Relaxed surfaces of GaAl3O6 (R-3)

Miller indices refer to the conventional cell with roughly a = 4.9 Å, c = 26.5 Å. A slab's termination, or an adsorbate's site, needn't be the most stable one. Unless it was free, the lattice is the bulk crystal's, which may come from another functional.

A (2-1-13) slab (30 Al, 10 Ga and 60 O atoms), relaxed in r2SCAN+rVV10:
100
Lattice="8.3294 0 0 -1.3882 9.0515 0 0 0 25.6343" pbc="T T F"
O 5.538 0.348 6.851
O 2.463 0.045 7.134
O 0.057 0.113 7.29
Ga 4.029 0.982 7.525
Al 1.313 1.495 7.548
O 2.827 2.486 7.532
O 0.072 2.724 8.011
Al 5.381 8.972 7.963
O 5.251 2.853 8.146
O 4.442 5.367 8.132
Al 6.849 3.454 8.168
O 1.994 4.947 8.312
O 7.294 5.114 8.263
Al -0.026 8.249 8.298
Al 3.551 3.833 8.468
Ga 2.952 6.48 8.841
Al 5.846 6.071 8.919
O 4.42 7.69 9.039
O 6.916 7.491 9.154
O 1.415 0.784 9.347
Al 0.553 4.641 9.271
O 1.368 7.569 9.321
O 4.234 0.839 9.515
O 6.76 0.92 9.479
Al 5.379 2.28 9.929
Ga -0.001 1.871 10.045
O 6.89 3.342 10.17
O 4.083 3.496 10.314
Al 2.783 0.241 10.436
O 1.145 3.345 10.365
Al 4.179 8.811 10.506
O 2.856 5.867 10.623
O 0.011 5.678 10.703
O 5.704 5.684 10.679
Ga 6.979 7.255 11.062
Al 1.424 6.739 11.222
O 2.67 8.266 11.439
Al 4.12 5.023 11.532
O 0.198 8.23 11.532
O 5.54 1.421 11.614
Al 6.963 4.605 11.638
O 5.496 8.271 11.678
O 2.59 1.502 11.786
O 0.08 1.496 11.902
Al 1.382 3.055 12.115
Ga 4.104 2.465 12.353
O 2.853 4.024 12.625
O 5.44 3.968 12.577
Al 6.925 0.827 12.746
O -0.03 4.043 12.811
O 6.971 6.286 12.824
Al 1.404 0.45 12.888
O 4.088 6.305 13.009
O 1.502 6.361 13.058
Ga 2.837 7.864 13.281
Al 5.559 7.274 13.52
O 6.861 8.833 13.732
O 4.351 8.827 13.848
O 1.445 2.058 13.956
Al -0.022 5.724 13.997
O 1.402 8.908 14.02
O 6.743 2.099 14.102
Al 2.821 5.306 14.103
O 4.271 2.063 14.195
Al 5.518 3.59 14.412
Ga -0.037 3.074 14.572
O 6.93 4.651 14.931
O 4.085 4.462 15.011
O 1.237 4.645 14.955
Al 2.762 1.518 15.128
Al 5.546 1.037 15.198
O 2.858 6.833 15.32
O 5.796 6.984 15.269
O 0.051 6.987 15.464
Ga 6.942 8.458 15.59
Al 1.563 8.049 15.706
O 4.095 0.438 16.119
O 1.57 0.357 16.155
O 6.914 0.494 16.287
O 5.573 2.76 16.313
Al 6.388 5.688 16.363
O 0.025 2.838 16.48
O 2.521 2.639 16.595
Al 1.095 4.258 16.715
Ga 3.989 3.849 16.793
Al 3.39 6.496 17.166
Al 6.967 2.08 17.336
O 4.947 5.382 17.322
O -0.353 5.215 17.371
O 2.499 4.962 17.502
Al 0.092 6.875 17.467
O 1.69 7.476 17.488
O 6.869 7.605 17.624
Al 1.56 1.357 17.671
Ga 4.3 0.296 18.109
O 4.114 7.843 18.102
Al 5.628 8.834 18.087
O -0.057 1.164 18.345
O 5.866 1.232 18.5
O 2.792 0.929 18.783

A (0 1 -1 14) slab (36 Al, 12 Ga and 72 O atoms), relaxed in r2SCAN+rVV10:
120
Lattice="4.809 0 0 0 21.3044 0 0 0 24.2396" pbc="T T F"
O 3.222 17.442 7.026
O 0.597 6.563 7.205
O 0.823 19.239 7.206
O 1.337 10.863 7.426
Ga 2.488 15.847 7.514
O 3.003 5.055 7.648
O 0.704 15.897 7.599
O 2.982 20.813 7.619
O 3.89 9.518 7.868
Al 2.441 18.965 7.871
Al 4.707 5.082 8.007
Al 0.007 8.111 8.044
Al 0.028 17.57 7.952
Al 2.189 6.548 8.131
O 0.786 3.593 8.211
O 3.291 14.432 8.252
Ga 4.73 20.51 8.374
Al 2.387 10.098 8.558
Ga 0.133 11.545 8.565
O 3.161 2.38 8.746
O 1.674 8.282 8.658
Al 2.483 0.776 8.783
O 0.79 13.27 8.859
O 3.926 18.898 8.909
O 0.707 0.881 9.022
Al 2.313 3.978 9.179
O 3.788 7.047 9.155
O 1.489 17.881 9.152
Al 0.02 14.884 9.261
O 3.18 11.731 9.374
Al 4.763 2.651 9.539
O 1.391 5.748 9.541
Al 2.421 13.47 9.569
O 4.118 16.588 9.596
O 3.956 4.478 10.011
O 1.015 10.51 10.058
O 3.305 21.214 10.114
O 1.617 15.12 10.309
Ga 2.434 16.827 10.445
Al 0.014 18.351 10.432
Ga 2.406 7.804 10.487
O 0.786 20.028 10.497
Al 4.71 6.072 10.562
O 3.228 9.451 10.587
O 1.442 3.149 10.709
O 3.831 14.03 10.767
Al 4.771 0.291 11.2
O 0.65 7.854 11.166
Al 2.458 11.104 11.151
O 4.067 2.066 11.295
Al 0.057 9.633 11.32
O 3.18 18.534 11.263
O 1.766 12.799 11.435
Al 2.39 20.232 11.354
O 3.296 6.651 11.703
O 0.922 17.402 11.702
O 1.615 0.657 11.952
Al 2.381 2.316 12.138
O 4.115 11.332 12.06
Ga 4.805 13.129 12.075
Al 2.428 14.514 12.101
Ga 0.004 3.701 12.165
O 0.694 5.498 12.18
O 3.194 16.173 12.288
O 1.513 10.179 12.537
O 3.887 20.733 12.537
O 3.043 4.031 12.805
Al 4.752 7.197 12.919
O 0.742 14.764 12.945
Al 2.419 17.902 12.885
Al 0.038 16.539 13.04
O 1.629 19.6 12.976
Al 2.351 5.726 13.088
O 4.159 8.976 13.074
O 0.978 2.8 13.472
O 3.367 13.681 13.531
O 1.581 7.379 13.652
Al 0.099 10.758 13.678
O 4.023 18.107 13.743
Ga 2.375 0.003 13.794
Ga 2.403 9.026 13.753
Al 4.795 19.783 13.808
O 3.192 1.71 13.931
O 1.504 16.92 14.126
O 3.794 6.32 14.182
O 0.853 12.352 14.229
O 0.691 0.242 14.644
Al 2.388 3.36 14.671
O 3.418 11.082 14.699
Al 0.046 14.179 14.701
O 1.629 5.099 14.866
Al 4.789 1.946 14.979
O 1.021 9.783 15.085
Al 2.496 12.852 15.06
O 3.32 20.254 15.087
O 4.102 15.949 15.217
O 0.883 19.237 15.331
O 4.019 3.56 15.381
O 1.648 14.45 15.494
Al 2.325 16.054 15.456
O 3.135 8.548 15.582
Ga 4.676 5.285 15.674
Al 2.422 6.732 15.681
Ga 0.079 17.624 15.866
O 1.518 2.398 15.988
O 4.023 13.237 16.029
Al 2.62 10.282 16.108
Al 4.802 8.719 16.196
Al 0.102 11.748 16.233
Al 4.781 20.564 16.287
O 0.919 7.312 16.372
Al 2.368 19.17 16.369
O 4.105 0.933 16.64
O 1.806 11.775 16.592
O 1.827 17.321 16.62
Ga 2.321 0.983 16.726
O 3.472 5.967 16.813
O 4.212 10.267 17.035
O 3.986 18.895 17.034
O 1.587 20.692 17.214

A (11-23) slab (30 Al, 10 Ga and 60 O atoms), relaxed in r2SCAN+rVV10 with the first 33 atoms held:
100
Lattice="8.3294 0 0 -1.3882 9.0515 0 0 0 25.6021" pbc="T T F"
O -1.276 8.357 10.67
Al 0 6.913 10.979
Al 5.553 7.358 11.102
O 6.829 5.913 11.411
O 4.325 5.891 11.491
Ga 2.776 8.956 11.542
O 2.772 3.56 11.606
Al 1.388 0.453 11.693
O 1.34 5.84 11.678
O -0.091 3.516 11.766
O 5.649 3.518 11.758
Al 6.941 2.076 12.14
Al 4.165 2.505 12.259
O 2.868 1.064 12.633
O 5.457 1.062 12.641
Al 1.388 4.127 12.706
O 0.048 7.792 12.721
O 0.005 1.02 12.793
Ga 6.941 4.676 12.857
O 5.393 7.74 12.908
O 2.888 7.718 12.989
Al 4.165 6.274 13.297
Al 1.388 6.719 13.42
O 2.664 5.275 13.729
O 0.16 5.253 13.809
O 6.937 2.922 13.924
Ga 6.941 8.317 13.86
O 5.505 5.201 13.996
Al 4.165 8.866 14.011
O 1.484 2.88 14.077
O 4.074 2.878 14.084
Al 2.776 1.437 14.458
Al 0 1.866 14.577
O 2.871 4.631 6.905
O 5.784 4.933 7.126
O -0.041 4.917 7.204
O 5.498 2.568 7.574
Al 7.008 3.567 7.567
Al 4.305 3.985 7.583
Al 1.576 5.081 7.917
O 3.105 2.23 8.149
O -0.039 2.366 8.056
O -0.254 8.972 8.137
O 6.322 0.052 8.219
Al 1.509 1.597 8.165
Ga 6.945 5.934 8.216
O 2.566 8.762 8.17
Al 4.804 1.244 8.529
Al 3.977 7.679 8.799
Al 1.141 8.008 8.845
O 2.559 6.469 8.921
Ga 7.788 0.378 9.227
O 0.078 6.6 9.166
O 5.488 6.593 9.274
O 6.952 4.214 9.355
O 1.514 4.109 9.452
O 4.126 4.214 9.46
Al 2.906 2.823 9.915
Al -0.011 3.104 9.978
O 1.413 1.715 10.151
O 4.212 1.631 10.37
O 7.17 1.725 10.361
Al 5.572 4.768 10.422
Ga 2.767 5.394 10.5
O 4.109 8.243 10.498
O 1.203 8.37 10.62
O 1.329 0.41 14.922
O 7.058 0.426 14.912
O 4.237 0.498 15.022
Al 5.571 3.464 15.055
Ga 2.776 4.038 15.143
O 4.174 7.172 15.143
O 1.2 7.06 15.266
O 7.008 7.065 15.373
Al -0.008 5.672 15.578
Al 5.494 6.024 15.7
O 4.288 4.573 16.121
O 6.819 4.655 16.051
O 1.294 4.543 16.242
O 2.777 2.228 16.275
Al 0.313 8.317 16.289
O -0.038 2.13 16.407
O 5.728 2.309 16.527
Al 7.07 0.792 16.68
Al 4.255 1.131 16.713
Ga 3.154 7.589 16.786
O 1.731 8.827 17.228
Al 1.354 2.913 17.255
O 5.621 0.01 17.355
O -1.215 8.863 17.408
O 5.247 6.404 17.5
O 0.063 6.459 17.572
Ga 6.726 3.693 17.701
Ga 6.759 7.179 17.875
Al 4.025 4.816 17.97
Al 1.317 5.198 18.022
O 2.796 6.217 17.964
O 2.53 3.831 18.338
O 0.1 3.806 18.375
O 5.368 4.063 18.777

A (3-2-15) slab (42 Al, 14 Ga and 84 O atoms), relaxed in r2SCAN+rVV10:
140
Lattice="9.1573 0 0 1.2627 12.6606 0 0 0 25.8104" pbc="T T F"
O 4.264 11.159 7.095
O 7.634 6.139 7.272
O 8.292 9.003 7.524
O 3.029 1.48 7.72
Al 4.938 12.51 7.936
Al 3.31 10.055 8.032
O 5.385 0.576 8.13
Ga 4.701 2.396 8.169
O 3.382 3.881 8.208
Al 7.952 7.505 8.271
Al 7.067 4.966 8.377
O 4.136 6.72 8.417
O 1.94 8.908 8.385
Ga 9.472 9.97 8.413
O 9.226 11.762 8.354
O 6.145 3.44 8.741
O 8.155 1.426 8.937
Al 2.377 2.587 9.071
O 4.568 9.378 9.126
Al 0.17 0.018 9.184
O 8.481 4.293 9.232
Al 3.482 5.345 9.187
O 2.505 11.211 9.168
Al 6.761 0.245 9.263
Al 5.199 7.625 9.421
O 6.462 6.206 9.498
O 9.132 7.167 9.681
O 6.872 8.569 9.75
O 4.875 11.956 9.701
O 1.529 1.124 9.835
Ga 6.115 10.301 9.794
Al 7.759 2.797 9.992
O 3.921 2.139 10.081
Ga 0.545 5.376 10.128
Al 1.635 8.187 10.111
O 1.775 3.879 10.18
O 9.403 9.577 10.35
O 2.307 6.4 10.376
O 7.412 11.498 10.417
Al 3.561 10.722 10.558
O 4.403 4.807 10.687
O 6.394 1.654 10.759
O 9.843 12.398 10.831
Al 3.135 0.661 10.887
Al 5.168 3.136 10.947
Al 8.187 8.298 11.097
O 4.747 7.329 11.165
O 2.792 9.171 11.195
Ga 6.133 5.762 11.26
O 8.947 2.594 11.444
O 6.819 4 11.371
O 5.171 10.188 11.51
Al 8.995 10.99 11.518
Ga 0.55 0.893 11.748
O 3.202 12.021 11.756
Al 1.476 3.502 11.946
Al 3.506 6.029 11.898
O 9.366 5.035 11.959
O 7.378 6.916 12.08
O 4.407 0.29 12.202
O 2.286 1.847 12.187
O 9.716 7.832 12.154
O 7.691 9.738 12.237
Al 4.322 8.69 12.308
Al 6.432 11.278 12.351
Ga 6.179 1.249 12.656
O 4.8 2.78 12.707
Al 8.087 3.732 12.715
O 2.732 4.587 12.774
O 1.074 10.693 12.94
O 8.084 12.14 12.87
O 5.163 5.585 13.036
Al 8.965 6.44 13.096
O 3.095 7.393 13.103
Ga 1.715 8.924 13.154
Al 3.573 1.483 13.502
Al 2.726 11.556 13.459
O 0.204 0.434 13.574
O 5.609 8.325 13.623
O 3.488 9.882 13.609
O 7.336 2.34 13.656
O 0.516 3.257 13.73
Al 4.389 4.144 13.912
O 7.686 5.137 13.851
Al 6.419 6.67 13.864
Ga 7.345 9.28 14.063
O 5.955 10.812 14.054
Al 9.32 11.843 14.293
O 3.986 12.645 14.3
O 1.076 6.172 14.439
O 8.105 7.579 14.366
O 5.103 1.002 14.615
O 3.147 2.844 14.646
Ga 1.761 4.411 14.551
Al 8.865 1.874 14.713
Al 2.727 7.036 14.864
Al 4.76 9.511 14.923
O 8.472 10.435 14.98
O 3.491 5.365 15.123
O 1.501 8.518 15.052
Al 5.596 12.112 15.253
O 5.587 3.773 15.434
O 1.745 11.335 15.394
O 7.649 0.596 15.46
O 6.12 6.293 15.63
Al 6.26 1.985 15.7
Ga 7.35 4.796 15.682
O 3.974 8.033 15.73
Al 9.293 7.376 15.819
O 6.365 9.049 15.975
Ga 3.042 12.532 16.017
O 1.022 1.603 16.06
O 7.92 3.005 16.129
O 4.282 10.878 16.109
O 1.432 3.966 16.313
Al 2.695 2.547 16.389
Al 1.133 9.927 16.547
Al 4.413 4.828 16.623
O 8.571 5.879 16.578
Al 7.724 10.155 16.626
O 6.653 11.622 16.642
O 3.327 0.795 16.684
Al 5.518 7.585 16.74
O 8.897 8.747 16.874
O 1.75 6.733 17.07
Ga 7.58 0.203 17.397
O 5.954 1.265 17.425
O 3.758 3.452 17.393
Al 0.828 5.207 17.433
Al 9.1 2.667 17.54
O 9.088 11.071 17.456
O 4.513 6.291 17.603
Ga 3.193 7.777 17.641
O 2.51 9.596 17.681
Al 4.585 0.117 17.779
Al 4.219 10.323 17.875
O 4.865 8.692 18.09
O 8.76 1.169 18.286
O 9.418 4.034 18.538
O 4.893 11.674 18.715

A (21-31) slab (42 Al, 14 Ga and 84 O atoms), relaxed in r2SCAN+rVV10:
140
Lattice="9.1573 0 0 -3.7882 12.1464 0 0 0 25.724" pbc="T T F"
O -0.606 5.537 7.002
O 3.483 6.657 7.071
O 2.199 3.586 7.545
O -1.507 7.72 7.563
Ga 0.467 4.24 7.674
Al 3.008 5.196 7.772
O -2.442 10.454 7.815
Al 6.882 6.055 7.949
O 2.66 9.287 7.862
Al 0.032 6.889 8.145
Al 3.737 7.902 8.306
O 1.764 11.59 8.316
O 0.98 1.302 8.542
O 6.332 4.447 8.453
Al -2.594 8.843 8.464
O 1.424 5.723 8.596
O 4.26 2.181 8.682
O 5.529 7.105 8.669
Al 1.134 9.929 8.804
Ga 3.497 10.709 8.806
O -0.4 3.381 8.969
Ga -2.169 11.746 9.022
Al 2.405 2.421 9.097
O 0.614 8.222 9.213
Al 4.472 0.445 9.316
O 3.87 4.868 9.302
O 4.801 9.323 9.254
Al 8.545 1.686 9.47
Al 5.166 3.484 9.547
O -1.09 6.088 9.454
O -0.275 10.833 9.558
O 4.163 12.137 9.743
Al 7.567 4.345 9.939
O 3.084 7.259 9.904
O 2.827 0.955 10.14
O 6.81 2.577 10.16
O -1.973 8.788 10.186
Al 2.251 5.53 10.302
Ga 4.873 6.304 10.339
O 2.236 9.964 10.337
O 1.967 3.703 10.582
Ga -0.749 7.451 10.72
O -2.732 11.08 10.722
O 6.07 4.962 10.901
Al 1.844 8.235 10.88
O 5.238 0.399 10.952
Al 5.525 9.385 11.016
O 0.114 1.606 11.073
O 0.997 6.507 11.236
Al -1.055 10.221 11.178
O 4.428 2.843 11.306
O -0.699 4.393 11.627
O 5.15 7.681 11.647
Al 2.572 11.243 11.589
Al 5.162 12.079 11.597
O 0.203 8.904 11.713
Al 3.58 1.082 11.802
Ga 6.158 1.965 11.835
O 3.489 5.562 11.76
O 4.262 10.4 11.905
Ga 0.609 3.061 12.022
Al 3.201 3.804 12.261
O -1.461 6.711 12.285
O 7.31 0.529 12.424
O -0.62 11.515 12.387
Al 6.845 4.976 12.563
O 2.607 8.215 12.587
O -2.365 9.429 12.555
O 2.319 2.127 12.657
Al 0.217 5.782 12.763
Al 3.89 6.923 12.961
O 1.5 4.489 13.137
O 1.788 10.578 13.067
O 6.472 3.276 13.169
Al 6.419 7.729 13.161
O 0.584 0.029 13.3
O 4.726 1.189 13.337
O 5.568 5.994 13.439
Al 0.906 8.9 13.463
Ga 3.498 9.643 13.702
O -0.156 2.305 13.819
Ga -2.051 10.74 13.889
Al 0.526 11.622 13.922
O 3.903 3.801 14.011
O 0.618 7.142 13.964
Al 8.102 0.625 14.127
Al 1.535 1.462 14.135
O -1.044 5.023 14.077
O 4.806 8.312 14.097
O -0.322 9.861 14.418
Al 5.162 2.483 14.546
O 3.11 6.198 14.488
Al 7.738 3.319 14.708
O 3.993 11.098 14.651
O 2.656 0.159 14.772
Al 2.262 4.47 14.844
O -1.964 7.743 14.823
O 6.839 1.625 15.002
Ga 4.855 5.254 15.004
O 2.14 9.002 15.142
O 1.871 2.74 15.387
Ga -0.766 6.4 15.385
Al 1.856 7.175 15.422
O 6.08 3.916 15.538
O -2.703 10.128 15.564
O 1.279 11.749 15.584
O 1.022 5.445 15.82
Al 5.697 8.359 15.785
O -0.056 0.568 15.981
O 4.382 1.871 16.166
Al -1.06 9.22 16.177
O 5.196 6.617 16.27
Al 4.719 11.019 16.254
Al 3.422 0.114 16.408
O 0.236 7.837 16.422
O -0.695 3.381 16.47
O 3.493 4.482 16.511
Al 1.701 10.284 16.627
Ga 6.276 0.959 16.702
O 4.506 9.324 16.755
Ga 0.609 1.996 16.918
Al 2.973 2.776 16.92
O -0.154 10.523 17.042
O -1.423 5.6 17.055
O 2.683 6.982 17.128
O 3.126 11.402 17.182
Al 6.701 3.862 17.26
O -2.226 8.258 17.271
O 2.342 1.114 17.408
Al 0.369 4.803 17.418
Al 4.075 5.815 17.579
Al 6.382 6.649 17.775
O 6.548 2.25 17.909
O 1.446 3.418 17.862
Al 1.098 7.508 17.952
Ga 3.639 8.465 18.05
O 5.614 4.984 18.161
O 1.907 9.119 18.179
O 0.623 6.047 18.653
O 4.712 7.167 18.722

A (11-20) slab (30 Al, 10 Ga and 60 O atoms), relaxed in r2SCAN+rVV10:
100
Lattice="8.3294 0 0 2.7765 8.7263 0 0 0 25.4752" pbc="T T F"
O 1.537 0.969 6.901
O 6.865 5.51 7.045
O 6.8 1.218 7.222
O 3.962 5.444 7.234
O 4.377 1.168 7.285
O 9.779 5.338 7.258
Ga 8.493 1.647 7.81
Al 2.852 0.433 7.896
Al 8.183 4.808 7.916
Al 5.5 6.091 7.917
Ga 2.735 6.718 7.915
Al 5.607 2.407 8.032
Al 2.71 4.238 8.027
Al 8.347 8.691 7.966
O 6.83 7.74 8.487
O 1.268 3.207 8.572
O 7.026 3.395 8.619
O 4.348 7.61 8.571
O 4.164 3.33 8.796
O 9.671 7.688 8.76
O 5.626 1.121 9.478
O 2.734 5.423 9.517
O 2.627 1.087 9.595
O 8.463 1.053 9.648
O 5.629 5.453 9.633
O 8.221 5.489 9.626
Ga 6.929 6.895 10.242
Al 1.356 2.444 10.286
Al 6.939 4.16 10.327
Al 4.179 8.466 10.261
Al 6.973 0.248 10.357
Ga 4.145 1.908 10.381
Al 4.162 4.593 10.365
Al 9.696 6.278 10.38
O 2.658 7.638 10.981
O 2.853 3.295 11.063
O 5.445 3.305 11.09
O 8.495 7.666 11.064
O 8.332 3.3 11.214
O 5.509 7.651 11.256
O 1.43 1.071 11.781
O 6.943 5.43 11.835
O 6.786 1.079 11.998
O 4.064 5.436 12.011
O 9.81 5.436 12.012
O 4.278 1.081 12.084
Al 2.767 0.231 12.731
Ga 8.337 1.886 12.734
Al 2.78 4.138 12.744
Al 8.326 4.588 12.731
Al 5.565 6.263 12.715
Ga 2.769 6.841 12.741
Al 8.339 8.496 12.744
Al 5.541 2.463 12.76
O 6.828 7.645 13.391
O 1.296 3.29 13.463
O 7.042 3.29 13.464
O 4.32 7.647 13.477
O 4.163 3.297 13.64
O 9.676 7.655 13.694
O 5.597 1.075 14.219
O 2.774 5.426 14.261
O 2.611 1.061 14.411
O 5.661 5.421 14.385
O 8.253 5.432 14.412
O 8.448 1.089 14.494
Al 1.41 2.449 15.095
Al 6.943 4.133 15.11
Al 4.167 4.566 15.149
Ga 6.961 6.819 15.095
Al 4.133 8.478 15.118
Al 6.927 0.26 15.214
Ga 4.177 1.832 15.233
Al 9.75 6.282 15.189
O 2.885 3.238 15.849
O 5.477 3.273 15.842
O 2.642 7.674 15.827
O 8.479 7.639 15.88
O 8.372 3.303 15.958
O 5.48 7.605 15.997
O 1.435 1.038 16.715
O 6.942 5.397 16.679
O 6.758 1.116 16.904
O 4.08 5.331 16.856
O 9.838 5.519 16.903
O 4.276 0.986 16.989
Al 8.396 4.488 17.448
Al 5.499 6.32 17.443
Al 2.759 0.035 17.509
Ga 8.371 2.008 17.56
Al 5.606 2.636 17.558
Al 2.923 3.918 17.559
Al 8.254 8.293 17.579
Ga 2.612 7.079 17.665
O 7.144 3.283 18.242
O 1.327 3.389 18.217
O 6.729 7.558 18.19
O 4.306 7.508 18.253
O 4.241 3.216 18.43
O 9.569 7.758 18.574

A (10-11) slab (18 Al, 6 Ga and 36 O atoms), relaxed in r2SCAN+rVV10:
60
Lattice="4.809 0 0 -2.4045 8.836 0 0 0 25.7546" pbc="T T F"
O 3.382 1.053 6.934
O 0.686 3.03 7.045
O -1.452 7.658 7.173
Al 2.245 2.383 7.389
Al -0.056 8.532 7.571
O 1.621 5.39 8.084
Al 0.131 4.447 8.225
Ga -0.177 1.773 8.324
O 3.343 3.397 8.271
O 1.588 1.093 8.553
Ga 2.513 6.975 8.654
O 0.808 7.88 8.965
O -0.873 5.629 9.239
O 0.802 3.463 9.603
Al 2.396 4.464 9.573
O 4.002 1.342 10.06
Al 2.387 0.444 10.164
O -1.411 7.986 10.272
Al 0.037 6.636 10.506
O 1.659 5.809 10.63
Al 0.001 2.854 11.117
O 3.178 3.732 11.09
O 1.426 1.479 11.314
Al 0.024 0.162 11.524
O 0.773 8.192 11.501
O -0.732 6.039 12.109
Al 2.405 5.209 12.181
O 0.913 3.886 12.36
O 4.111 1.696 12.58
Ga 2.398 2.544 12.584
Ga 0.006 7.601 13.171
O -1.706 8.449 13.174
O 1.492 6.258 13.395
O 3.137 4.106 13.646
Al 0 4.935 13.574
Al -0.024 1.146 14.231
O 1.631 1.952 14.253
O 0.978 8.665 14.441
Al 2.403 7.291 14.638
O -0.774 6.413 14.665
O 0.746 4.336 15.125
Al 2.367 3.509 15.248
O 3.815 2.158 15.482
Al 2.422 0.864 15.591
O -1.597 8.803 15.695
Al 0.008 5.68 16.182
O 1.602 6.682 16.151
O 3.278 4.516 16.515
O 1.596 2.265 16.79
Ga -0.108 3.17 17.1
O 3.221 0.216 17.201
Ga -2.228 8.372 17.43
Al 2.273 5.697 17.529
O -0.938 6.748 17.484
O 0.784 4.755 17.671
Al 2.46 1.612 18.184
Al 0.16 7.761 18.366
O 3.856 2.486 18.582
O 1.719 7.114 18.71
O 1.427 0.256 18.821
